Relaxed structures from a DFT study of Cl on O's site in amorphous In-Zn oxide (In:Zn = 2:1)

They can include metastable forms and reference structures, such as a clean host or a free molecule. Learned potentials proposed many of the starting structures, and made any amorphous part.

A periodic cell (ClIn48O95Zn24, charge +1), relaxed in r2SCAN:
168
Lattice="13.0532 0 0 0 13.0532 0 0 0 13.0532" pbc="T T T"
O 9.87 8.859 0.18
O 0.183 7.866 0.292
Zn 4.403 4.585 0.352
In 1.021 12.056 0.36
In 11.303 0.604 0.495
O 5.208 6.307 0.529
Zn 10.25 10.777 0.452
O 4.742 11.454 0.557
O 5.188 0.998 0.677
O 6.951 3.581 0.672
Zn 6.57 10.568 0.709
O 12.068 11.704 0.842
O 9.372 12.697 0.788
O 12.556 5.032 0.923
Zn 3.414 7.216 0.936
In 7.319 5.652 0.969
O 2.421 0.501 1.101
O 2.633 5.457 1.05
O 9.393 4.87 1.187
O 12.94 1.616 1.265
O 3.396 8.998 1.529
O 7.841 7.606 1.569
O 3.99 3.195 1.761
Zn 5.808 2.445 1.868
In 0.011 6.955 2.118
In 4.186 12.847 2.078
Zn 8.373 3.315 2.17
In 12.6 3.442 2.236
Zn 9.665 8.365 2.231
Zn 8.092 13.05 2.159
Cl 10.341 2.079 2.339
O 7.169 11.218 2.344
O 1.255 11.485 2.422
O 10.291 10.312 2.487
O 11.075 7.141 2.741
In 1.041 0.706 2.815
O 7.333 1.692 2.822
In 12.305 10.721 2.822
Zn 10.203 5.47 2.889
In 2.741 4.38 2.997
O 6.462 5.503 3.026
O 0.495 8.87 3.025
In 2.543 9.888 3.153
In 6.681 7.588 3.328
O 1.189 2.911 3.423
O 1.209 5.809 3.43
O 4.014 11.461 3.582
O 11.628 4.369 3.783
Zn 5.749 10.601 3.78
O 12.341 12.916 3.78
O 8.925 4.268 3.852
O 8.438 8.72 3.896
In 8.817 10.808 3.947
O 9.082 12.902 3.956
O 2.535 0.755 4.189
O 5.257 8.771 4.276
Zn 10.749 0.702 4.429
O 5.281 0.906 4.526
In 7.311 0.664 4.902
In 7.253 4.874 4.907
O 12.11 10.283 4.947
O 6.987 11.508 4.896
O 3.556 4.002 4.976
In 0.009 5.218 5.071
In 0.37 8.638 5.132
O 2.289 9.465 5.153
Zn 10.192 3.689 5.26
O 6.973 6.88 5.426
Zn 12.926 12.058 5.411
In 1.846 2.289 5.477
Zn 4.838 2.564 5.457
In 3.769 12.71 5.474
O 10.182 1.834 5.845
In 8.599 8.206 5.905
O 6.619 3.166 6.005
O 0.537 6.901 6.107
O 9.167 10.365 6.105
In 5.286 8.033 6.299
O 1.565 12.097 6.325
O 1.212 4.079 6.409
O 11.566 4.57 6.408
O 0.178 1.619 6.599
O 8.8 4.868 6.576
O 10.454 7.798 6.59
O 3.497 1.551 6.663
O 4.906 11.464 6.685
In 11.119 10.032 6.84
O 7.89 0.127 6.942
In 2.997 5.059 6.862
In 7.205 11.048 6.879
O 11.59 12.244 6.984
In 2.244 10.214 7.133
O 4.732 6.2 7.315
O 7.045 8.883 7.253
O 0.237 9.39 7.363
In 10.034 0.578 7.515
In 10.412 5.899 7.57
O 3.919 9.006 7.593
In 12.533 3.24 7.726
In 7.773 3.57 7.764
In 0.445 0.027 7.911
Zn 0.592 7.38 8.037
O 2.137 6.198 8.433
O 3.604 3.775 8.618
O 8.796 2.046 8.707
In 4.687 11.544 8.736
O 2.65 11.574 8.728
In 3.561 1.705 8.766
O 10.881 4.204 8.945
Zn 5.196 5.033 8.908
O 11.963 6.772 8.852
Zn 7.501 7.932 8.944
O 10.85 9.816 8.873
In 7.332 0.458 9.028
O 5.233 0.556 9.022
O 6.851 11.321 8.973
O 11.737 1.393 9.146
O 8.99 6.679 9.097
In 3.569 7.684 9.144
O 1.631 1.12 9.375
O 0.581 3.807 9.444
O 6.695 4.059 9.449
Zn 12.947 9.787 9.375
O 9.384 12.607 9.376
O 0.058 11.729 9.533
O 1.689 8.657 9.577
O 5.739 8.173 9.833
Zn 9.429 10.716 9.842
In 10.537 8.009 9.918
In 2.406 4.768 10.12
In 10.201 2.71 10.27
In 12.231 5.271 10.324
O 4.191 5.97 10.332
O 8.495 9.083 10.36
In 1.963 12.3 10.543
In 11.505 12.673 10.468
In 6.572 10.01 10.697
Zn 8.781 5.647 10.768
O 4.663 10.974 10.821
In 0.384 2.239 10.896
O 12.257 8.777 10.961
O 7.08 1.075 11.148
O 3.482 0.558 11.334
O 1.014 5.948 11.253
O 8.806 3.821 11.355
In 6.8 3.195 11.537
O 10.697 6.339 11.524
In 1.192 8.09 11.53
O 11.792 3.554 11.6
O 10.252 11.372 11.562
O 10.41 1.11 11.696
In 5.426 7.118 11.671
O 0.174 0.296 11.777
O 1.901 3.317 11.942
O 4.743 3.407 11.89
In 5.349 12.817 11.92
In 8.709 12.896 11.859
O 7.477 6.466 11.954
O 3.334 8.016 11.996
O 1.876 10.788 12.052
O 7.132 11.574 12.081
Zn 11.458 8.002 12.64
O 6.228 9.03 12.579
In 3.749 9.946 12.64
Zn 8.14 8.221 12.691
In 3.362 2.03 12.873
Zn 10.735 4.742 12.884
Zn 1.146 4.927 12.933

A periodic cell (ClIn48O95Zn24, charge +1), relaxed in HSE06:
168
Lattice="13.0532 0 0 0 13.0532 0 0 0 13.0532" pbc="T T T"
O 9.871 8.871 0.183
O 0.17 7.833 0.289
In 0.969 12.103 0.341
Zn 4.414 4.595 0.363
O 5.224 6.319 0.511
Zn 10.24 10.789 0.46
O 4.746 11.433 0.496
In 11.215 0.619 0.557
O 5.169 0.971 0.666
O 6.952 3.583 0.677
Zn 6.566 10.578 0.715
O 9.307 12.708 0.771
O 12.566 5.003 0.924
Zn 3.448 7.238 0.92
O 12.036 11.749 0.854
In 7.331 5.644 0.973
O 2.389 0.523 1.07
O 2.649 5.48 1.067
O 9.394 4.839 1.191
O 12.877 1.606 1.288
O 3.368 9.033 1.483
O 7.852 7.586 1.582
O 3.973 3.194 1.742
Zn 5.792 2.432 1.845
In 4.129 12.784 1.969
In 13.052 6.966 2.127
Zn 8.338 3.303 2.206
In 12.582 3.441 2.248
Zn 9.684 8.363 2.225
Zn 8.041 13.046 2.165
Cl 10.31 2.065 2.406
O 7.119 11.205 2.398
O 1.221 11.518 2.392
O 10.279 10.326 2.498
O 11.069 7.114 2.725
In 1.01 0.712 2.807
O 7.286 1.672 2.843
In 12.282 10.745 2.835
Zn 10.197 5.439 2.892
In 2.726 4.375 2.985
O 6.495 5.498 3.037
O 0.466 8.895 3.008
In 2.5 9.922 3.081
In 6.711 7.568 3.34
O 1.173 2.92 3.403
O 1.184 5.802 3.408
O 3.991 11.5 3.528
O 11.626 4.359 3.795
O 12.316 12.912 3.785
O 8.918 4.252 3.881
O 8.459 8.7 3.899
Zn 5.667 10.582 3.889
In 8.757 10.775 3.924
O 9.022 12.853 3.975
O 2.48 0.799 4.184
O 5.291 8.714 4.302
Zn 10.7 0.658 4.456
O 5.307 0.916 4.683
In 7.292 0.569 4.948
O 3.532 4.009 4.947
In 7.261 4.868 4.93
O 12.13 10.286 4.95
O 6.934 11.424 5.035
In -0.001 5.242 5.059
In 0.421 8.68 5.129
O 2.297 9.522 5.066
Zn 10.192 3.667 5.289
O 7.038 6.867 5.425
Zn 12.909 12.07 5.422
In 3.701 12.789 5.442
In 1.804 2.324 5.469
Zn 4.837 2.606 5.52
O 10.174 1.81 5.868
In 8.656 8.166 5.888
O 6.581 3.259 6.083
O 0.506 6.93 6.064
O 9.255 10.324 6.068
In 5.339 7.959 6.313
O 1.215 4.121 6.394
O 11.578 4.579 6.406
O 1.516 12.147 6.355
O 0.171 1.658 6.64
O 8.824 4.859 6.611
O 10.475 7.782 6.627
O 4.436 11.335 6.644
O 3.434 1.612 6.659
In 3.021 5.056 6.844
In 11.193 10.02 6.846
O 7.948 0.081 6.962
In 2.42 10.297 7.019
In 7.454 10.979 6.956
O 11.569 12.249 6.999
O 4.812 6.078 7.221
O 7.114 8.848 7.245
O 0.329 9.411 7.347
O 3.882 8.829 7.521
In 10.064 0.609 7.575
In 10.433 5.883 7.581
In 12.563 3.286 7.723
In 7.769 3.605 7.802
In 0.411 0.033 7.921
Zn 0.622 7.397 7.994
O 2.172 6.208 8.404
O 3.592 3.781 8.633
In 3.536 1.727 8.746
O 8.776 2.056 8.713
In 4.673 11.61 8.69
O 12.004 6.741 8.846
O 2.65 11.481 8.8
O 5.235 0.596 8.879
O 10.912 4.183 8.946
Zn 5.189 5.039 8.896
O 10.888 9.812 8.859
O 6.778 11.318 8.906
In 7.322 0.468 9.01
Zn 7.538 7.937 8.964
O 11.666 1.345 9.142
O 9.04 6.686 9.123
In 3.548 7.713 9.187
O 1.627 1.124 9.367
O 0.596 3.802 9.449
Zn 13.043 9.804 9.361
O 9.298 12.602 9.434
O 6.694 4.084 9.473
O 0.054 11.751 9.548
O 1.684 8.62 9.637
O 5.755 8.179 9.835
In 10.596 8.001 9.867
Zn 9.513 10.711 9.883
In 2.407 4.8 10.091
In 10.211 2.703 10.273
In 12.237 5.256 10.326
O 4.191 5.995 10.323
O 8.496 9.121 10.333
In 1.976 12.33 10.535
In 11.552 12.701 10.527
In 6.576 10.021 10.683
Zn 8.815 5.654 10.8
O 4.695 10.997 10.793
In 0.419 2.268 10.92
O 12.26 8.768 10.949
O 7.055 1.07 11.125
O 3.526 0.582 11.294
O 8.81 3.805 11.336
O 1.018 5.921 11.254
In 6.81 3.197 11.53
O 10.724 6.321 11.525
In 1.173 8.039 11.546
O 11.808 3.539 11.583
O 10.298 11.4 11.577
O 10.412 1.117 11.725
In 5.452 7.127 11.662
O 0.217 0.331 11.757
In 8.714 12.896 11.809
O 1.928 3.322 11.946
O 4.772 3.411 11.908
In 5.366 12.811 11.902
O 7.49 6.461 11.967
O 3.339 8.029 11.975
O 1.883 10.864 12.066
O 7.147 11.578 12.068
Zn 11.446 8.003 12.618
O 6.262 9.036 12.564
In 3.72 9.961 12.582
Zn 8.138 8.219 12.71
In 3.389 2.037 12.847
Zn 10.764 4.747 12.901
Zn 1.172 4.925 12.949
